Relaxed structures from a DFT study of the gas-phase abstraction Ir(MeCp)(cod) + H → Ir(cyclo[CH2CH2CHCHCH2CHCHCH])(MeCp) + H2; cod: 1,5-cyclooctadiene

They can include metastable forms and fragments. Learned potentials proposed many of the starting structures.

The reactants' complex (14 C, 20 H and 1 Ir atoms, doublet), relaxed in ωB97X-D3(BJ):
35
pbc="F F F"
Ir 0.199 -0.024 0.507
C 0.72 -3.267 1.278
H 1.208 -3.483 0.316
H -0.35 -3.505 1.181
H 1.148 -3.94 2.039
C 0.918 -1.831 1.669
C 0.046 -1.066 2.521
H -0.891 -1.427 2.943
C 0.609 0.224 2.712
H 0.19 1.027 3.315
C 1.826 0.28 1.943
H 2.51 1.127 1.895
C 2.039 -1.009 1.341
H 2.897 -1.309 0.743
C 0.731 1.231 -1.088
H 1.797 1.486 -1.048
C -0.118 1.934 -0.158
H 0.383 2.666 0.489
C -1.577 2.262 -0.429
H -1.668 3.08 -1.17
H -2.004 2.648 0.511
C -2.365 1.018 -0.864
H -2.423 0.949 -1.961
H -3.408 1.095 -0.517
C -1.735 -0.257 -0.298
H -2.384 -0.818 0.384
C -0.78 -1.038 -1.042
H -0.801 -2.121 -0.865
C -0.277 -0.661 -2.427
H 0.553 -1.345 -2.668
H -1.056 -0.836 -3.193
C 0.239 0.785 -2.467
H -0.543 1.475 -2.824
H 1.061 0.87 -3.194
H 3.306 3.781 0.429
